Relaxed surfaces of Bi6LaSbS12 (P21/m)

Miller indices refer to the conventional cell with roughly a = 16.0 Å, b = 4.0 Å, c = 15.7 Å, beta = 91.0°. A slab's termination, or an adsorbate's site, needn't be the most stable one. Unless it was free, the lattice is the bulk crystal's, which may come from another functional.

A (10-1) slab (12 Bi, 2 La, 24 S and 2 Sb atoms), relaxed in r2SCAN+rVV10 with the first 13 atoms held:
40
Lattice="3.9958 0 0 0 22.1675 0 0 0 26.2285" pbc="T T F"
S 2.997 4.125 10.903
S 0.999 21.464 11.629
S 0.999 10.498 11.702
Bi 0.999 16.906 12.035
Bi 0.999 5.754 12.196
S 2.997 18.742 12.65
S 2.997 7.651 12.769
S 0.999 2.233 13.518
S 0.999 13.389 13.496
Bi 2.997 0.549 14.084
Bi 2.997 11.661 14.121
S 2.997 4.973 14.605
S 2.997 16.087 14.574
S 0.999 14.532 7.726
S 0.999 3.451 7.847
Bi 2.997 16.174 8.512
Bi 2.997 5.14 8.597
S 2.997 0.629 8.742
S 2.997 11.543 8.681
S 0.999 18.054 9.706
Sb 0.999 1.777 9.828
S 0.999 6.993 9.8
Bi 0.999 12.804 9.838
Bi 2.997 9.11 10.568
Sb 2.997 20.155 10.592
S 2.997 15.147 10.844
S 0.999 9.705 15.388
S 0.999 20.777 15.381
Bi 0.999 14.793 15.808
La 0.999 3.7 16.038
La 2.997 7.477 15.997
Bi 2.997 18.479 16.282
S 2.997 12.677 16.517
S 2.997 1.573 16.576
S 0.999 6.143 17.363
S 0.999 17.237 17.502
Bi 0.999 21.688 17.728
Bi 0.999 10.664 17.778
S 2.997 9.105 18.516
S 2.997 20.083 18.508

A (001) slab (12 Bi, 2 La, 24 S and 2 Sb atoms), relaxed in r2SCAN+rVV10:
40
Lattice="3.9958 0 0 0 15.9783 0 0 0 32.2947" pbc="T T F"
S 0.999 4.4 8.935
S 2.997 8.828 8.929
S 0.999 0.764 9.623
La 0.999 7.174 9.838
Sb 2.997 15.168 9.953
Bi 2.997 3.509 10.498
S 0.999 12.844 10.771
Bi 2.997 10.687 11.078
S 2.997 5.853 11.656
S 0.999 9.092 12.051
S 2.997 15.487 12.394
S 0.999 2.966 12.801
Bi 0.999 13.679 13.226
S 2.997 11.682 13.684
Bi 0.999 5.337 13.821
S 2.997 7.907 14.746
Bi 0.999 9.715 14.749
Bi 2.997 1.915 14.859
S 2.997 4.57 15.496
S 2.997 15.046 15.635
S 0.999 1.915 16.66
S 0.999 12.391 16.798
Bi 0.999 15.046 17.436
Bi 2.997 7.245 17.546
S 0.999 9.054 17.548
Bi 2.997 11.623 18.474
S 0.999 5.279 18.611
Bi 2.997 3.282 19.068
S 2.997 13.995 19.494
S 0.999 1.474 19.901
S 2.997 7.868 20.244
S 0.999 11.107 20.638
Bi 0.999 6.273 21.217
S 2.997 4.117 21.524
Bi 0.999 13.451 21.796
Sb 0.999 1.793 22.341
La 2.997 9.787 22.457
S 2.997 0.219 22.672
S 0.999 8.133 23.366
S 2.997 12.56 23.36

A (100) slab (12 Bi, 2 La, 24 S and 2 Sb atoms), relaxed in r2SCAN+rVV10:
40
Lattice="3.9958 0 0 0 15.702 0 0 0 32.4521" pbc="T T F"
S 0.999 15.315 8.894
S 2.997 3.376 9.078
S 2.997 6.89 9.438
Bi 0.999 8.556 9.812
Sb 2.997 0.785 10.052
Bi 0.999 4.323 10.625
S 2.997 10.789 10.738
Bi 0.999 12.998 11.078
S 0.999 2.027 11.894
S 2.997 14.515 12.036
S 0.999 8.126 12.359
S 2.997 4.893 12.982
Bi 2.997 9.856 13.172
S 0.999 11.99 13.554
Bi 2.997 2.433 13.877
S 0.999 0 14.812
La 2.997 13.776 14.933
Bi 0.999 5.866 15.014
S 0.999 8.747 15.601
S 0.999 3.246 15.68
S 2.997 11.457 16.772
S 2.997 5.955 16.851
Bi 2.997 8.836 17.438
La 0.999 0.927 17.519
S 2.997 14.702 17.64
Bi 0.999 12.27 18.575
S 2.997 2.712 18.898
Bi 0.999 4.847 19.28
S 0.999 9.809 19.47
S 2.997 6.577 20.093
S 0.999 0.188 20.416
S 2.997 12.675 20.559
Bi 2.997 1.705 21.374
S 0.999 3.913 21.714
Bi 2.997 10.379 21.827
Sb 0.999 13.918 22.4
Bi 2.997 6.147 22.64
S 0.999 7.812 23.014
S 0.999 11.327 23.375
S 2.997 15.089 23.558

A (111) slab (36 Bi, 6 La, 72 S and 6 Sb atoms), relaxed in r2SCAN+rVV10:
120
Lattice="16.2024 0 0 0.6626 16.457 0 0 0 26.0262" pbc="T T F"
S 2.518 9.415 7.61
S 0.94 1.949 7.716
S 9.569 10.074 7.832
S 10.043 0.945 7.868
S 15.424 5.321 7.895
S 5.489 7.186 8.179
S 7.642 13.491 8.21
Bi 1.518 11.627 8.408
Bi 3.227 0.949 8.477
Bi 9.067 3.208 8.531
S 13.818 15.458 8.512
Bi 11.89 9.13 8.644
La 0.368 7.736 8.805
S 2.449 5.706 8.855
S 13.852 2.175 8.983
S 6.184 10.365 9.028
S 10.816 13.86 9.017
Sb 15.574 0.375 9.124
Bi 7.867 8.355 9.146
S 15.574 10.497 9.202
Bi 8.968 15.746 9.202
La 13.171 5.114 9.441
S 2.799 15.332 9.472
S 6.996 2.183 9.551
Bi 5.068 5.124 9.619
S 10.779 6.995 9.557
Bi 5.55 13.336 9.642
Bi 0.852 3.915 9.721
Bi 4.108 9.052 9.839
Sb 13.552 13.422 9.777
Bi 9.379 11.893 9.94
Bi 11.879 0.867 10.193
S 14.097 7.629 10.26
S 3.229 2.459 10.511
S 10.789 3.425 10.478
S 2.906 11.483 10.542
S 7.652 5.488 10.591
S 6.022 15.773 10.56
S 11.733 10.621 10.688
S 15.984 13.603 10.691
S 0.07 1.028 11.546
S 1.308 8.324 11.507
S 9.115 0.197 11.743
S 8.629 9.13 11.712
S 14.275 4.36 11.81
S 4.417 6.35 11.83
Bi 16.393 10.689 11.897
S 6.632 12.513 11.87
S 12.769 14.491 11.875
Bi 3.15 16.418 11.976
Bi 7.918 2.548 12.118
Bi 11.029 8.099 12.217
S 1.221 4.768 12.572
La 15.257 6.886 12.711
S 5.013 9.491 12.718
S 9.724 12.902 12.723
S 12.767 1.274 12.79
Bi 7.183 6.738 12.773
Sb 15.674 14.889 12.773
Bi 7.248 15.284 12.82
S 14.388 9.6 13.237
Bi 4.367 12.047 13.206
S 5.94 1.383 13.309
La 11.898 3.988 13.315
Bi 3.77 4.136 13.253
Sb 12.143 12.442 13.253
S 1.891 14.429 13.303
S 9.732 6.106 13.454
Bi 16.126 2.775 13.809
Bi 3.034 8.326 13.908
Bi 10.762 0.185 14.129
Bi 8.465 10.913 14.051
S 6.535 4.524 14.197
S 12.88 6.514 14.216
S 15.048 12.84 14.151
S 4.983 14.818 14.156
S 2.323 1.744 14.314
S 1.837 10.677 14.283
S 9.645 2.55 14.519
S 10.882 9.846 14.481
S 15.422 0.253 15.338
S 11.834 13.728 15.335
S 3.301 5.386 15.435
S 16.366 7.449 15.548
S 7.723 8.415 15.515
S 5.594 11.558 15.467
S 8.71 15.848 15.485
S 13.058 3.245 15.766
Bi 15.276 10.007 15.834
Bi 2.236 15.438 16.087
Bi 6.844 1.822 16.187
Sb 14.265 13.909 16.249
Bi 10.101 6.959 16.305
Bi 5.884 5.75 16.407
Bi 6.065 13.995 16.385
S 0.173 3.879 16.469
S 3.956 8.691 16.475
La 13.984 5.76 16.585
S 8.816 11.999 16.554
S 11.581 0.377 16.825
Bi 2.647 11.585 16.824
Bi 3.086 2.519 16.88
Sb 11.581 10.499 16.902
S 4.769 0.509 16.998
S 13.303 8.699 17.043
S 0.799 13.471 17.009
La 10.584 3.138 17.222
S 8.503 5.168 17.171
Bi 15.265 1.744 17.383
Bi 1.885 7.666 17.496
Bi 7.725 9.925 17.549
S 13.999 11.873 17.514
Bi 10.097 15.704 17.618
S 5.463 3.688 17.848
S 3.973 13.84 17.816
S 11.731 5.553 18.131
S 1.383 0.8 18.194
S 0.909 9.929 18.158
S 10.012 8.925 18.31
S 8.435 1.459 18.416

A (312) slab (48 Bi, 8 La, 96 S and 8 Sb atoms), relaxed in r2SCAN+rVV10 with the first 60 atoms held:
160
Lattice="17.6187 0 0 5.1404 19.3023 0 0 0 28.1165" pbc="T T F"
S 10.179 5.617 11.981
La 14.522 17.75 12.046
Sb 11.853 8.204 12.056
S 11.989 16.165 12.122
S 9.177 18.639 12.07
Bi 9.097 2.954 12.218
S 3.045 4.549 12.287
S 7.387 0.723 12.362
S 4.849 11.119 12.435
Bi 9.105 15.319 12.484
Bi 18.288 3.297 12.686
S 4.926 7.497 12.734
S 20.007 17.893 12.807
S 6.73 14.068 12.883
S 15.404 2.451 13.047
Bi 18.297 15.662 12.951
La 12.872 0.866 13.123
Sb 15.541 10.412 13.113
S 5.739 19.279 13.099
S 17.214 13 13.188
Bi 2.413 6.918 13.505
S 20.569 14.365 13.469
Bi 4.755 16.834 13.544
S 17.365 5.521 13.626
S 14.535 8.093 13.63
Bi 19.425 11.699 13.666
S 13.459 13.186 13.714
S 17.779 9.463 13.846
S 10.221 0.458 13.925
Bi 14.432 4.709 13.981
Bi 11.149 11.908 14.136
S 15.36 16.16 14.191
S 7.802 7.154 14.271
S 12.122 3.431 14.402
Bi 6.156 4.919 14.451
S 11.046 8.524 14.486
S 8.216 11.096 14.49
S 5.012 2.252 14.648
Bi 5.55 9.699 14.612
Bi 8.348 19.086 14.573
S 8.367 3.618 14.928
Sb 10.041 6.205 15.003
La 12.71 15.752 14.993
S 7.364 16.64 15.017
S 10.177 14.167 15.069
Bi 7.285 0.955 15.165
S 1.232 2.55 15.234
S 10.715 18.027 15.31
S 3.037 9.12 15.382
Bi 7.293 13.321 15.431
Bi 16.476 1.298 15.633
S 3.113 5.498 15.681
S 4.918 12.069 15.83
S 18.195 15.894 15.754
Bi 16.485 13.663 15.898
S 13.592 0.452 15.994
S 21.545 17.28 16.046
Sb 13.728 8.413 16.06
S 15.402 11.001 16.136
La 16.2 18.169 16.071
S 17.239 17.404 7.774
S 13.388 2.087 7.885
Bi 15.147 16.2 8.323
S 11.285 11.197 8.41
Bi 9.911 8.999 8.738
S 11.941 15.164 8.678
S 8.651 6.224 8.811
La 11.395 0.61 8.958
Bi 6.868 3.819 9.039
S 14.516 12.55 8.954
Bi 9.323 13.774 9.01
S 5.595 1.534 9.075
S 11.99 7.582 9.112
S 4.815 6.393 9.249
Sb 13.513 10.391 9.197
S 13.895 18.296 9.215
S 6.807 12.896 9.317
S 9.207 2.733 9.479
Bi 10.884 5.104 9.539
S 16.435 0.555 9.834
Bi 2.504 5.285 9.818
S 6.795 9.276 9.888
S 8.658 16.119 9.939
Bi 11.227 17.294 9.858
La 14.712 2.955 10.054
S 17.215 4.495 10.124
Bi 20.058 17.633 10.161
S 19.04 14.892 10.28
S 2.207 2.033 10.381
Bi 4.352 8.674 10.478
Sb 17.331 12.38 10.595
S 4.705 16.333 10.556
Bi 6.331 19.02 10.58
S 19.185 7.49 10.69
S 16.324 10.053 10.787
S 15.393 15.24 10.789
Bi 13.128 13.856 10.9
S 19.578 11.417 11.013
Bi 21.31 13.898 10.968
S 12.052 2.483 11.051
S 17.222 18.232 11.207
Bi 7.876 7.052 11.336
Bi 16.504 6.601 11.376
S 9.618 9.185 11.36
Bi 7.251 11.572 11.425
S 10.034 13.105 11.418
Bi 4.745 1.766 11.464
S 14.008 5.461 11.48
S 6.803 4.252 11.617
S 12.83 10.521 11.633
S 12.751 6.096 16.483
S 18.779 12.365 16.5
S 11.573 11.157 16.637
S 15.547 3.512 16.698
Bi 18.33 5.045 16.691
Bi 9.077 10.016 16.74
Bi 20.836 14.852 16.652
S 15.964 7.432 16.757
Bi 17.706 9.565 16.781
S 13.5 17.688 16.91
Bi 4.272 2.719 17.149
S 6.003 5.201 17.104
S 13.53 14.134 17.066
Bi 12.453 2.762 17.216
S 10.189 1.378 17.328
S 9.257 6.565 17.33
S 6.396 9.127 17.427
Sb 8.25 4.238 17.522
Bi 6.772 16.899 17.537
S 3.258 0.285 17.56
Bi 3.611 7.944 17.638
S 5.756 14.584 17.735
S 6.542 1.725 17.837
S 8.367 12.122 17.993
Bi 10.664 18.287 17.955
La 10.869 13.662 18.063
S 16.923 0.499 18.178
S 18.787 7.341 18.228
Bi 5.458 11.332 18.298
S 9.147 16.063 18.283
Bi 19.495 18.625 18.258
Bi 14.697 11.514 18.578
S 16.375 13.884 18.638
S 1.156 3.722 18.8
Sb 12.069 6.227 18.919
S 3.148 10.224 18.867
S 16.827 17.624 18.901
S 13.592 9.036 19.005
S 19.986 15.083 19.041
Bi 16.258 2.844 19.107
Bi 18.713 12.798 19.078
S 11.065 4.067 19.163
La 14.187 16.007 19.159
S 16.931 10.393 19.305
S 13.64 1.453 19.439
Bi 15.671 7.619 19.379
S 14.296 5.42 19.706
Bi 10.435 0.418 19.793
S 12.193 14.53 20.231
S 13.483 18.515 20.343

A (21-2) slab (48 Bi, 8 La, 96 S and 8 Sb atoms), relaxed in r2SCAN+rVV10 with the first 62 atoms held:
160
Lattice="17.6187 0 0 -3.9217 17.4296 0 0 0 28.687" pbc="T T F"
Bi 4.522 0.926 11.96
Bi 5.02 12.6 12.034
Sb 15.838 3.885 12.06
S 5.215 7.067 12.111
S -0.94 10.47 12.1
S 12.122 15.828 12.123
S 9.911 1.7 12.169
S 8.513 5.414 12.217
S 1.435 7.721 12.172
S -2.214 14.159 12.228
S 8.367 16.372 12.246
S 1.856 0.283 13.206
S 15.699 6.755 13.177
S 8.661 8.968 13.195
S 0.458 3.998 13.254
S 11.944 7.299 13.3
S 7.387 12.657 13.323
S 5.012 15.406 13.251
S 1.232 16.06 13.313
Sb 12.15 1.812 13.363
Bi 1.427 10.527 13.389
Bi 5.847 4.771 13.463
La 12.872 13.377 13.609
Bi 16.541 0.149 14.081
Bi 5.777 8.822 14.103
Bi 14.969 9.4 14.063
Bi 8.265 0.658 14.156
S 5.223 2.008 14.323
S 14.832 3.084 14.297
S 12.032 10.715 14.305
S 4.036 11.67 14.339
S 0.599 12.881 14.348
S 11.343 4.038 14.39
S 3.334 5.114 14.364
S 10.221 13.836 14.382
Bi 0.291 6.464 14.532
Bi 9.634 6.973 14.606
Bi 7.285 15.151 14.624
Bi -1.143 15.729 14.584
La 9.382 11.174 15.078
Bi 2.71 2.35 15.224
Sb 14.025 5.309 15.324
Bi 3.208 14.024 15.298
S 8.099 3.124 15.433
S 3.402 8.491 15.375
S -0.377 9.145 15.436
S 14.867 11.894 15.364
S 10.31 17.252 15.387
S 10.476 0.367 15.51
S 6.701 6.839 15.481
S 13.592 15.583 15.492
S 13.886 8.179 16.441
S 0.043 1.707 16.47
S 16.264 5.422 16.518
S 6.849 10.393 16.459
S 3.2 16.83 16.515
S 3.342 0.055 16.576
Sb 10.338 3.236 16.627
S 10.131 8.723 16.564
S 5.574 14.081 16.587
Bi 4.035 6.196 16.727
Bi -0.385 11.951 16.653
S 13.504 10.901 7.749
S 14.757 1.212 7.892
S 6.689 2.329 7.928
S 4.288 10.193 7.968
La 12.934 8.258 8.499
Bi 4.858 4.24 8.592
Bi 1.8 11.688 8.632
Bi 11.771 12.937 8.586
Bi 12.649 2.848 8.723
S 10.25 4.166 8.82
S 7.042 5.665 8.804
S 0.881 9.24 8.829
S 13.899 14.396 8.764
S 9.864 14.944 8.829
S 11.631 0.364 8.923
S 3.101 6.353 8.883
S -0.412 13.02 8.936
Bi 2.318 16.881 8.905
Bi 6.772 11.225 9.005
Sb -0.014 2.794 9.08
S 13.59 5.68 9.3
S 10.501 7.789 9.694
Sb 10.081 17.262 9.72
S 2.308 2.625 9.842
S -0.164 5.152 9.809
S 3.03 14.5 9.784
S -0.079 16.492 9.808
Bi 8.02 3.384 9.91
Bi 3.338 8.749 9.885
S 6.657 13.724 9.853
S 9.336 11.223 9.963
La 14.901 11.841 10.04
S 13.923 9.18 10.843
Bi -3.283 16.037 10.828
Bi 11.466 5.609 10.9
Bi 7.546 7.338 10.876
Bi -0.758 8.102 10.903
Bi 6.2 16.784 10.958
S 7.069 0.559 11.057
S 16.606 1.702 11.08
S 5.016 3.684 11.143
Bi 2.159 5.01 11.131
S 12.185 12.33 11.074
Bi 0.745 14.275 11.104
S 5.901 10.231 11.179
S 2.405 11.632 11.176
Bi 8.977 13.632 11.153
S 13.081 3.001 11.317
La 11.21 9.656 11.811
La 11.043 14.895 16.876
S 13.094 4.121 17.37
S 3.541 3.437 17.544
Bi 13.277 10.919 17.534
S 2.23 12.919 17.511
S -1.266 14.32 17.508
Bi 6.398 2.112 17.556
S 9.57 5.419 17.607
S 1.488 6.562 17.63
Bi 3.89 10.276 17.583
S 10.068 12.221 17.613
Bi -1.565 7.767 17.729
Bi 14.709 1.513 17.787
S 8.33 15.371 17.844
Bi 5.393 16.449 17.784
Bi -2.911 17.213 17.811
Bi 7.918 8.514 17.859
La 7.353 12.71 18.647
S 12.917 13.328 18.724
Bi 0.537 3.737 18.777
S 6.248 4.497 18.845
S -2.022 10.827 18.834
Bi 1.297 15.802 18.802
S 8.721 1.969 18.878
S 4.714 8.059 18.879
S 1.605 10.051 18.903
Sb 12.172 7.289 18.967
S 11.752 16.762 18.993
S 12.585 1.441 19.387
Sb 8.571 4.328 19.607
Bi -2.137 13.326 19.682
S 5.456 0.768 19.804
S 14.544 6.758 19.764
Bi 2.317 7.67 19.782
S 5.046 11.531 19.751
S 1.515 1.456 19.883
S 15.925 2.956 19.867
S 12.389 9.607 19.858
S 8.354 10.155 19.923
S 3.754 15.311 19.858
Bi 13.526 4.274 19.964
Bi 3.698 2.881 20.095
Bi 10.482 11.614 20.102
Bi 2.835 12.863 20.055
La 9.32 16.293 20.188
S 0.347 14.358 20.719
S 1.868 4.793 20.759
S 11.418 5.91 20.795
S 8.749 13.65 20.938

A (212) slab (48 Bi, 8 La, 96 S and 8 Sb atoms), relaxed in r2SCAN+rVV10 with the first 60 atoms held:
160
Lattice="17.6187 0 0 3.328 17.5527 0 0 0 28.6533" pbc="T T F"
Bi 18.288 5.741 12.195
Bi 11.149 14.474 12.178
S 4.036 1.734 12.253
S 7.387 3.15 12.308
S 14.535 10.628 12.321
S 17.779 12.015 12.303
La 9.382 0.854 12.378
Bi 2.413 9.449 12.394
S 15.404 4.968 12.693
S 17.365 8.092 12.749
S 8.216 13.733 12.664
S 10.177 16.857 12.719
La 12.872 3.418 13.034
Bi 5.55 12.376 13.018
S 14.867 1.122 13.104
S 7.802 9.81 13.109
S 11.046 11.197 13.092
S 0.599 2.538 13.16
Bi 14.432 7.351 13.234
Bi 7.293 16.084 13.218
Bi 16.485 16.5 13.621
Bi 6.156 7.636 13.662
S 4.918 14.917 13.821
S 10.221 3.15 13.893
S 12.122 6.162 13.864
S 3.037 11.935 13.875
Bi 17.233 0.202 14.009
Sb 10.041 8.997 13.991
S 5.012 5.041 14.304
S 15.402 13.915 14.302
S 18.757 15.308 14.349
S 8.367 6.434 14.351
Bi 3.208 2.595 14.645
Sb 13.728 11.352 14.662
S 1.232 5.433 14.832
S 3.113 8.414 14.778
S 11.647 14.188 14.789
S 13.548 17.199 14.76
Bi 7.285 3.849 15.032
Bi 17.613 12.713 14.991
Bi 16.476 4.266 15.436
Bi 9.337 12.998 15.419
S 2.224 0.259 15.494
S 5.574 1.675 15.549
S 15.967 10.539 15.544
Bi 18.219 7.973 15.635
S 12.723 9.152 15.562
La 10.897 16.931 15.619
S 13.592 3.492 15.934
S 6.404 12.257 15.905
S 15.553 6.616 15.99
S 8.365 15.381 15.96
La 11.06 1.943 16.275
S 9.234 9.721 16.333
Bi 3.738 10.901 16.259
S 16.382 17.199 16.345
S 16.405 1.062 16.401
S 5.99 8.335 16.35
Bi 12.62 5.875 16.475
Bi 5.481 14.608 16.459
S 19.135 16.858 7.769
S 8.828 8.067 7.855
S 13.954 2.676 8.148
S 15.373 17.02 8.348
S 4.914 8.231 8.371
S 6.863 11.281 8.421
Bi 6.922 5.834 8.506
Sb 17.325 14.517 8.618
S 5.661 3.535 8.91
Bi 10.796 6.797 8.924
Bi 3.44 15.615 8.863
S 9.312 4.648 9.023
La 11.397 2.231 9.089
Bi 2.619 7.26 9.075
S 16.085 12.319 9.096
S 19.604 13.454 9.121
Bi 13.149 16.093 9.078
Bi 4.497 10.803 9.206
S 10.055 15.216 9.443
S 8.753 0.866 9.489
S 17.26 6.514 9.454
S 19.21 9.546 9.578
S 16.798 2.667 9.783
La 14.903 4.847 9.752
S 9.728 11.412 9.801
Bi 15.015 0.763 9.857
Bi 7.73 13.6 9.986
Bi 8.086 9.385 10.069
S 2.283 4.13 10.198
Bi 16.527 8.793 10.332
S 12.755 12.828 10.316
Bi 9.253 17.468 10.254
S 12.206 4.578 10.583
S 14.074 7.588 10.624
S 6.857 16.298 10.566
S 4.983 13.323 10.65
Bi 1.447 1.808 10.809
Sb 11.89 10.624 10.817
S 17.299 15.381 10.935
S 6.892 6.485 10.995
S 20.571 16.742 11.09
Bi 4.822 4.104 11.245
S 10.211 7.847 11.175
Sb 15.261 12.863 11.339
S 12.02 1.162 11.537
S 4.944 9.886 11.616
S 13.481 15.708 11.646
S 3.065 6.928 11.659
Bi 19.425 14.095 11.926
Bi 9.089 5.242 11.969
Bi 4.344 6.254 16.727
Bi 14.68 15.107 16.685
S 10.288 4.641 17.007
S 18.825 10.464 17.037
S 3.085 13.421 16.994
S 8.421 1.635 17.116
Sb 8.508 7.486 17.314
Bi 18.947 16.245 17.408
S 13.558 12.503 17.478
S 3.198 3.607 17.564
S 6.47 4.968 17.718
S 16.877 13.864 17.658
Bi 1.376 0.989 17.845
Sb 11.879 9.725 17.836
S 18.786 7.026 18.003
S 9.695 12.761 18.029
S 16.912 4.051 18.087
S 11.563 15.771 18.07
S 11.015 7.521 18.337
Bi 7.242 11.556 18.322
Bi 14.516 2.882 18.4
S 3.867 16.219 18.455
Bi 15.683 10.965 18.584
Bi 16.039 6.749 18.667
Bi 5.426 2.034 18.797
S 3.643 0.129 18.87
S 14.041 8.937 18.852
La 8.866 15.503 18.902
S 4.559 10.803 19.076
S 11.688 1.931 19.164
S 13.714 5.133 19.21
S 6.509 13.835 19.2
Bi 19.272 9.546 19.448
S 4.165 6.895 19.532
La 9.044 0.566 19.564
Bi 10.62 4.257 19.575
S 7.684 8.031 19.557
Bi 3.532 13.089 19.578
S 14.457 15.701 19.63
Bi 12.973 13.553 19.729
S 18.108 16.814 19.743
Bi 2.71 4.734 19.79
Sb 6.444 5.833 20.035
Bi 16.847 14.515 20.147
S 16.906 9.068 20.232
S 8.396 3.33 20.305
S 18.856 12.118 20.282
S 6.487 0.121 20.506
S 14.941 12.283 20.799
S 4.634 3.492 20.884

A (001) slab (12 Bi, 2 La, 24 S and 2 Sb atoms), relaxed in r2SCAN+rVV10:
40
Lattice="3.9958 0 0 0 15.9783 0 0 0 32.3822" pbc="T T F"
S 1.01 12.505 8.948
S 3.008 0.554 8.975
S 1.01 8.811 9.573
Bi 3.008 7.163 9.989
Bi 1.01 15.163 10.066
Bi 3.008 11.558 10.458
S 1.01 4.847 10.919
Bi 3.008 2.772 11.222
S 3.008 13.748 11.85
S 1.01 1.112 12.179
S 3.008 7.448 12.545
S 1.01 10.82 12.851
Bi 1.01 5.64 13.489
S 3.008 3.62 13.733
Bi 1.01 13.179 13.947
La 3.008 9.631 14.703
Sb 1.01 1.549 14.776
S 3.008 15.876 14.79
S 3.008 6.914 15.648
S 3.008 12.427 15.601
S 1.01 4.199 16.745
S 1.01 9.712 16.698
S 1.01 0.751 17.555
La 1.01 6.995 17.643
Sb 3.008 15.078 17.569
Bi 3.008 3.447 18.398
S 1.01 13.007 18.612
Bi 3.008 10.987 18.856
S 3.008 5.807 19.495
S 1.01 9.178 19.801
S 3.008 15.514 20.167
S 1.01 2.878 20.496
Bi 1.01 13.855 21.124
S 3.008 11.779 21.427
Bi 1.01 5.068 21.888
Bi 3.008 1.463 22.279
Bi 1.01 9.463 22.357
S 3.008 7.815 22.772
S 1.01 0.094 23.371
S 3.008 4.121 23.398

A (410) slab (48 Bi, 8 La, 96 S and 8 Sb atoms), relaxed in r2SCAN+rVV10 with the first 52 atoms held:
160
Lattice="15.702 0 0 -0.3331 22.5977 0 0 0 28.5632" pbc="T T F"
S 8.06 19.142 12.243
S 0.442 7.869 12.269
Bi 6.266 10.966 12.542
S 3.108 5.345 12.57
S 10.744 16.628 12.554
La 13.753 22.377 12.654
La 1.283 3.035 13.085
S 4.291 8.784 13.185
Bi 8.77 14.446 13.197
S 11.928 20.067 13.169
S 6.975 6.27 13.496
S 14.594 17.543 13.469
Bi 12.749 3.897 13.948
S 13.92 12.295 13.872
S 6.264 1.092 13.967
S 12.947 6.774 14
S 8.069 9.586 13.987
Bi 4.569 15.24 13.992
S 0.008 20.885 13.987
S 11.847 1.236 14.111
Sb 13.809 9.731 14.132
S 4.836 18.135 14.062
Bi 5.844 21.022 14.124
S 3.739 12.591 14.167
Bi 9.708 18.303 14.229
Bi 5.327 4.283 14.334
Bi 2.017 7.037 14.262
Bi 13.019 15.549 14.301
Bi 9.192 1.564 14.439
S 11.297 9.995 14.396
Sb 1.227 12.855 14.432
S 10.2 4.451 14.501
S 3.188 21.349 14.452
S 15.028 1.701 14.576
Bi 10.467 7.346 14.572
S 6.966 13 14.576
S 2.088 15.812 14.564
Bi 2.286 18.689 14.616
S 8.771 21.494 14.596
S 1.116 10.29 14.692
S 0.442 5.043 15.094
S 8.06 16.316 15.067
S 3.108 2.519 15.394
Bi 6.266 8.14 15.366
S 10.744 13.802 15.379
La 13.753 19.551 15.479
La 1.283 0.209 15.909
S 4.291 5.958 16.009
Bi 8.77 11.62 16.022
S 11.928 17.241 15.993
S 6.975 3.444 16.32
S 14.594 14.717 16.294
S 14.94 0.631 7.731
S 7.279 11.754 7.817
S 5.72 1.573 8.394
S 0.661 3.958 8.38
S 3.94 18.319 8.519
Bi 6.644 3.952 8.611
Bi 4.493 20.946 8.577
Bi 5.55 10.149 8.745
Bi 13.194 21.442 8.66
Bi 2.928 2.539 8.884
S 9.279 3.753 8.852
S 9.203 14.9 8.934
S 2.15 21.73 8.859
S 3.87 4.88 8.983
S 0.864 16.085 9.224
Sb 1.507 18.452 9.173
Bi 7.013 13.698 9.492
La 14.304 2.568 9.681
S 10.827 19.354 9.742
S 3.149 8.249 9.752
La 1.468 5.942 10.233
S 12.359 0.353 10.376
S 4.385 11.665 10.417
Bi 9.009 17.027 10.455
S 6.995 9.012 10.648
S 14.679 20.262 10.57
S 4.963 21.11 11.098
S 0.399 1.055 11.192
S 6.456 4.015 11.193
S 13.003 9.512 11.211
Bi 6.305 1.332 11.287
Bi 9.406 4.16 11.334
S 8.172 12.286 11.334
Bi 4.644 17.847 11.336
S 12.07 3.899 11.359
Bi 12.704 6.844 11.394
Bi 5.316 7.059 11.448
Sb 13.748 12.545 11.385
S 13.952 14.987 11.423
S 3.7 15.453 11.424
Bi 13.057 18.368 11.416
S 3.557 1.833 11.506
S 11.313 12.755 11.484
Bi 9.958 20.942 11.503
Bi 2.427 9.833 11.587
Sb 0.841 15.476 11.64
S 2.15 18.801 11.552
Bi 2.257 21.849 11.571
S 15.177 4.524 11.664
S 10.205 7.145 11.657
S 9.119 1.479 11.816
Bi 10.609 10.253 11.807
S 1.238 12.988 11.844
S 7.028 15.818 11.763
S 13.798 9.598 16.72
S 5.917 21.107 16.747
S 8.008 6.768 16.8
Bi 4.427 12.333 16.756
Sb 14.195 7.11 16.924
S 4.831 15.441 16.906
S -0.142 18.062 16.899
Bi 12.779 0.737 16.993
S 12.886 3.785 17.012
Bi 12.608 12.752 16.976
Bi 5.078 1.644 17.06
Bi 1.978 4.218 17.148
S 11.336 7.133 17.139
S 1.084 7.599 17.14
S 3.722 9.831 17.079
Bi 9.719 15.527 17.115
S 11.478 20.753 17.057
Bi 10.392 4.739 17.227
Sb 1.287 10.041 17.178
S 6.864 10.3 17.229
Bi 2.332 15.742 17.169
Bi 5.629 18.426 17.229
S 2.966 18.687 17.204
Bi 8.731 21.254 17.277
S 2.033 13.074 17.352
S 8.58 18.571 17.37
S 14.637 21.531 17.372
S 10.073 1.476 17.465
S 8.041 13.574 17.916
S 0.357 2.324 17.993
Bi 6.027 5.559 18.108
S 10.651 10.921 18.146
S 2.677 22.233 18.187
La 13.568 16.644 18.33
S 4.209 3.232 18.822
S 11.887 14.337 18.812
La 0.732 20.018 18.882
Bi 8.022 8.888 19.071
S 14.172 6.501 19.339
Sb 13.529 4.134 19.39
S 5.833 7.686 19.629
S 11.166 17.706 19.581
S 12.886 0.856 19.704
S 5.757 18.833 19.711
Bi 12.108 20.047 19.68
Bi 9.486 12.437 19.818
Bi 1.842 1.144 19.903
Bi 10.543 1.64 19.986
S 11.096 4.267 20.044
Bi 8.392 18.634 19.952
S 14.375 18.628 20.184
S 9.315 21.013 20.17
S 7.757 10.832 20.746
S 0.096 21.955 20.832
